Relaxed structures: Pmn21 Te2SO7(110) on R-3m KLuS2(10-14)

2 cells of Te2SO7(110) on 3 of KLuS2(10-14), with [001] along [3-2-1-1]; the film is strained by +2.5% and −4.7% in the plane and +0.4% along its normal. The learned potential PET-MAD placed the film on the substrate, for up to three pairs of terminations. DFT then relaxed up to 6 Å on each side of the interface, with the rest of the substrate held and the rest of the film rigid, and the same atoms of each slab alone.

The interface (21 K, 21 Lu, 112 O, 58 S and 32 Te atoms), relaxed in r2SCAN+rVV10:
244
Lattice="3.9282 8.5538 0 -7.8564 8.5538 0 0 0 56" pbc="T T F"
K -3.921 6.213 7.444
K 0.007 6.213 7.444
S -5.889 8.711 7.443
S -1.961 8.711 7.443
S 1.967 8.711 7.443
K -3.921 14.767 7.444
S -1.961 3.73 7.821
S -5.889 12.284 7.821
S -1.961 12.284 7.821
Lu 0.001 1.848 7.864
Lu -3.927 10.402 7.864
Lu 0.001 10.402 7.864
S 0.002 1.951 10.44
S -3.926 10.505 10.44
S 0.002 10.505 10.44
Lu -1.964 3.833 10.506
K -5.889 8.043 10.5
K -1.961 8.043 10.5
K 1.967 8.043 10.5
Lu -5.892 12.386 10.506
Lu -1.964 12.386 10.506
S -3.927 5.646 10.689
S 0.001 5.646 10.689
S -3.927 14.2 10.689
S -1.964 3.783 13.216
S -5.892 12.337 13.216
S -1.964 12.337 13.216
K 0 1.338 13.409
Lu -3.928 5.615 13.409
Lu 0 5.615 13.409
K -3.928 9.892 13.409
K 0 9.892 13.409
Lu -3.928 14.169 13.409
S -5.892 7.447 13.6
S -1.964 7.446 13.6
S 1.964 7.446 13.6
S -3.928 5.587 16.101
S 0 5.587 16.101
S -3.928 14.141 16.101
K -1.964 3.142 16.293
Lu -5.892 7.419 16.293
Lu -1.964 7.419 16.293
Lu 1.964 7.419 16.293
K -5.892 11.696 16.293
K -1.964 11.696 16.293
S 0 0.697 16.485
S -3.928 9.25 16.485
S 0 9.251 16.485
S -5.892 7.391 18.985
S -1.964 7.391 18.985
S 1.964 7.391 18.985
Lu 0 0.669 19.177
K -3.928 4.946 19.177
K 0 4.946 19.177
Lu -3.928 9.223 19.177
Lu 0 9.223 19.177
K -3.928 13.5 19.177
S -1.964 2.501 19.369
S -5.892 11.054 19.369
S -1.964 11.054 19.369
S 0.002 0.635 21.899
S -3.921 9.209 21.87
S 0.004 9.205 21.869
Lu -1.946 2.465 22.045
K -1.962 6.748 22.004
Lu -1.946 11.015 22.029
K -5.868 6.793 22.135
K 1.944 6.812 22.135
Lu -5.907 10.994 22.085
S -3.924 4.288 22.206
S 0.03 4.293 22.209
S -3.947 12.903 22.223
S -1.96 2.421 24.74
S -1.981 11.054 24.677
S -5.85 11.069 24.797
Lu -3.843 12.805 24.767
Lu -0.11 4.279 24.886
Lu -3.901 4.359 24.866
S -1.969 6.08 24.94
K -0.127 8.728 25.019
K -3.883 8.556 25.079
S -2.01 14.611 25.266
S 1.944 6.039 25.403
K -7.82 8.612 25.491
O -0.341 4.078 27.028
O 1.715 8.63 27.087
O 0.295 12.329 27.077
O -1.437 8.246 27.349
Te 1.138 6.976 27.567
O -3.765 7.651 27.613
O -1.996 11.951 27.692
Te -1.229 2.741 27.878
S -0.626 12.065 28.205
S -2.451 7.842 28.292
O 0.486 2.098 28.521
Te -5.694 6.578 28.609
O 2.76 6.563 28.591
O -6.439 8.34 28.552
O -4.502 12.635 28.627
Te -3.859 10.842 28.707
O -0.188 10.869 28.942
O -2.08 6.647 29.077
O -0.554 13.221 29.15
O -2.676 8.963 29.296
O -1.441 3.802 29.673
O 0.7 4.921 29.709
O 0.577 8.008 29.834
O 2.557 9.383 29.871
Te -6.921 9.555 30.037
O -5.163 10.352 30.014
O -2.985 14.552 30.012
Te -4.788 13.947 30.068
O -4.648 7.079 30.189
O -2.762 11.336 30.231
S -0.25 4.212 30.57
S 1.65 8.507 30.699
Te -3.289 5.995 31.012
Te -1.357 10.248 31.019
O 0.342 2.989 31.155
O 2.479 7.392 31.246
O -0.807 5.051 31.621
O -2.531 7.551 31.8
O 1.095 9.294 31.817
O -0.613 11.841 31.763
O -4.428 5.826 32.664
O -5.325 9.581 32.664
O -2.464 10.102 32.664
O -3.361 13.858 32.664
O 0.237 0.529 33.099
O 2.201 4.805 33.099
Te -3.138 8.492 33.448
Te -1.174 12.769 33.448
S -6.322 9.415 33.738
S -4.358 13.692 33.738
O -3.297 3.926 34.124
O -1.333 8.203 34.124
Te 0.275 4.323 34.271
Te 2.239 8.6 34.271
O -1.647 1.962 34.352
O 0.317 6.239 34.352
O -6.433 10.645 34.538
O -4.469 14.922 34.538
O -5.889 8.307 34.626
O -3.925 12.584 34.626
O -3.31 9.821 35.334
O -1.345 14.097 35.334
O -3.139 6.642 35.392
O -1.175 10.919 35.392
O -1.159 4.292 35.625
O 0.805 8.569 35.625
Te -2.636 3.05 35.689
Te -0.672 7.327 35.689
O 1.434 4.451 35.803
O 3.398 8.728 35.803
S -4.143 5.949 36.21
S -2.179 10.226 36.21
Te -5.074 11.827 36.503
Te -3.109 16.104 36.503
O -3.546 4.741 36.849
O -1.582 9.018 36.849
O -4.642 6.816 37.287
O -6.24 9.116 37.298
O -2.678 11.093 37.287
O -4.276 13.393 37.298
O -1.215 2.659 38.138
O 0.749 6.936 38.138
O -6.211 11.734 38.138
O -4.247 16.011 38.138
O -1.545 6.437 38.573
O 0.419 10.714 38.573
Te -6.885 10.124 38.922
Te -4.921 14.401 38.922
S -2.213 2.493 39.212
S -0.249 6.77 39.212
O -5.08 9.834 39.598
O -3.116 14.111 39.598
Te -3.472 5.955 39.745
Te -1.508 10.232 39.745
O -3.43 7.871 39.825
O -1.466 12.148 39.825
O -2.323 3.723 40.012
O -0.359 8 40.012
O 0.185 5.662 40.1
O 2.149 9.939 40.1
O 0.8 2.898 40.808
O 2.764 7.175 40.808
O -6.886 8.274 40.866
O -4.921 12.551 40.866
O -4.906 5.924 41.099
O -2.942 10.201 41.099
Te -4.418 8.958 41.163
Te -2.454 13.235 41.163
O -2.313 6.083 41.277
O -0.349 10.36 41.277
S -5.925 11.857 41.684
S -3.961 16.134 41.684
Te -0.964 4.905 41.977
Te 1 9.182 41.977
O -5.329 10.65 42.322
O -3.364 14.927 42.322
O 1.432 4.171 42.761
O -0.167 6.471 42.772
O 3.396 8.448 42.761
O 1.797 10.748 42.772
O -2.135 4.767 43.602
O -0.171 9.044 43.602
O -3.146 8.534 43.723
O -1.182 12.811 43.723
O -5.454 8.121 44.189
O -3.489 12.398 44.189
Te -2.793 3.169 44.414
Te -0.829 7.446 44.414
S -4.14 8.427 44.79
S -2.176 12.704 44.79
O -1.036 2.97 45.211
O 0.928 7.247 45.211
O 0.09 0.766 45.336
O 2.054 5.043 45.336
Te -5.404 11.725 45.395
Te -3.44 16.002 45.395
O -4.173 9.621 45.638
O -2.209 13.898 45.638
O -3.71 7.261 45.693
O -1.746 11.537 45.693
O -0.861 5.591 46.242
O 1.103 9.868 46.242
O -3.041 4.551 46.254
O -1.077 8.828 46.254
Te -0.55 1.936 46.765
O 1.107 2.887 46.824
Te 1.414 6.213 46.765
O 3.071 7.164 46.824
O -6.232 7.809 46.879
O -4.268 12.086 46.879
S -1.916 4.991 47.122
S 0.048 9.268 47.122
Te -4.601 6.929 47.626
Te -2.636 11.206 47.626
O -1.329 3.843 47.85
O 0.635 8.12 47.85
O -2.394 5.99 48.073
O -0.43 10.267 48.073
O -4.094 8.409 48.479
O -2.13 12.686 48.479

The strained slab of Pmn21 Te2SO7(110) alone (112 O, 16 S and 32 Te atoms), relaxed in r2SCAN+rVV10:
160
Lattice="3.9282 8.5538 0 -7.8564 8.5538 0 0 0 34.56" pbc="T T F"
O -0.318 4.292 6.52
O 1.642 8.568 6.522
O -3.287 3.837 6.934
O -1.322 8.116 6.94
O -1.687 11.781 7.146
O -3.654 7.506 7.153
Te -1.042 2.928 7.388
Te 0.92 7.203 7.39
S -2.399 7.806 7.871
S -0.434 12.082 7.869
O 0.699 2.326 8.132
O 2.658 6.606 8.142
O -6.12 8.556 8.136
O -4.157 12.835 8.138
Te -5.639 6.708 8.209
Te -3.678 10.985 8.204
O -1.997 6.674 8.753
O -2.635 8.995 8.77
O -0.034 10.95 8.753
O -0.67 13.271 8.768
O -1.378 3.833 9.29
O 0.589 8.106 9.293
O 0.713 5.05 9.358
O 2.68 9.326 9.358
Te -6.678 9.762 9.583
O -4.976 10.616 9.6
Te -4.715 14.038 9.587
O -3.011 14.893 9.6
O -4.568 7.133 9.758
O -2.604 11.401 9.751
S -0.225 4.295 10.197
S 1.743 8.568 10.197
Te -3.241 6.007 10.595
Te -1.279 10.278 10.594
O 0.424 3.11 10.801
O 2.388 7.384 10.798
O 1.138 9.385 11.247
O -0.828 5.107 11.25
O -2.504 7.577 11.38
O -0.541 11.846 11.38
O -4.414 5.871 12.228
O -5.31 9.627 12.227
O -2.45 10.148 12.228
O -3.346 13.903 12.227
O 0.252 0.574 12.663
O 2.216 4.851 12.663
Te -3.124 8.538 13.011
Te -1.159 12.815 13.011
S -6.308 9.461 13.301
S -4.344 13.738 13.301
O -3.283 3.971 13.687
O -1.319 8.248 13.687
Te 0.289 4.369 13.835
Te 2.253 8.646 13.835
O -1.633 2.008 13.915
O 0.331 6.285 13.915
O -6.418 10.69 14.101
O -4.454 14.967 14.101
O -5.874 8.353 14.189
O -3.91 12.629 14.189
O -3.295 9.866 14.897
O -1.331 14.143 14.897
O -3.124 6.688 14.955
O -1.16 10.965 14.955
O -1.145 4.338 15.188
O 0.819 8.615 15.188
Te -2.621 3.095 15.252
Te -0.657 7.372 15.252
O 1.448 4.497 15.366
O 3.413 8.774 15.366
S -4.128 5.994 15.773
S -2.164 10.271 15.773
Te -5.059 11.873 16.066
Te -3.095 16.15 16.066
O -3.531 4.787 16.412
O -1.567 9.064 16.412
O -4.627 6.862 16.85
O -2.663 11.139 16.85
O -6.226 9.162 16.861
O -4.262 13.439 16.861
O -1.201 2.704 17.701
O 0.763 6.981 17.701
O -6.196 11.78 17.702
O -4.232 16.057 17.702
O -1.531 6.483 18.136
O 0.433 10.76 18.136
Te -6.87 10.17 18.485
Te -4.906 14.447 18.485
S -2.198 2.539 18.775
S -0.234 6.815 18.775
O -5.066 9.88 19.161
O -3.101 14.157 19.161
Te -3.458 6.001 19.308
Te -1.493 10.278 19.308
O -3.416 7.917 19.389
O -1.451 12.194 19.389
O -2.309 3.768 19.575
O -0.345 8.045 19.575
O 0.199 5.707 19.663
O 2.164 9.984 19.663
O 0.815 2.944 20.371
O 2.779 7.221 20.371
O -6.871 8.319 20.429
O -4.907 12.596 20.429
O -4.892 5.97 20.662
Te -4.404 9.004 20.726
O -2.928 10.246 20.662
Te -2.44 13.281 20.726
O -2.298 6.128 20.84
O -0.334 10.405 20.84
S -5.911 11.903 21.247
S -3.947 16.18 21.247
Te -0.949 4.951 21.54
Te 1.015 9.228 21.54
O -5.314 10.695 21.886
O -3.35 14.973 21.886
O 1.446 4.217 22.324
O -0.152 6.516 22.335
O 3.41 8.494 22.324
O 1.812 10.793 22.335
O -2.121 4.813 23.166
O -0.157 9.09 23.166
O -3.132 8.58 23.287
O -1.168 12.857 23.287
O -5.439 8.167 23.753
O -3.475 12.444 23.753
Te -2.778 3.215 23.977
Te -0.814 7.491 23.977
S -4.126 8.472 24.354
S -2.162 12.749 24.354
O -1.022 3.016 24.774
O 0.943 7.292 24.774
O 0.104 0.812 24.9
O 2.068 5.089 24.9
Te -5.389 11.77 24.959
Te -3.425 16.047 24.959
O -4.158 9.667 25.202
O -2.194 13.944 25.202
O -3.696 7.306 25.256
O -1.732 11.583 25.256
O -3.027 4.597 25.817
O -0.847 5.637 25.805
O -1.063 8.874 25.817
O 1.117 9.914 25.805
Te -0.536 1.981 26.328
Te 1.429 6.258 26.328
O 1.121 2.933 26.387
O 3.085 7.21 26.387
O -6.217 7.855 26.442
O -4.253 12.131 26.442
S -1.901 5.037 26.685
S 0.063 9.313 26.685
Te -4.586 6.974 27.189
Te -2.622 11.251 27.189
O -1.315 3.888 27.413
O 0.649 8.165 27.413
O -2.38 6.035 27.637
O -0.416 10.312 27.637
O -4.08 8.455 28.042
O -2.116 12.732 28.042
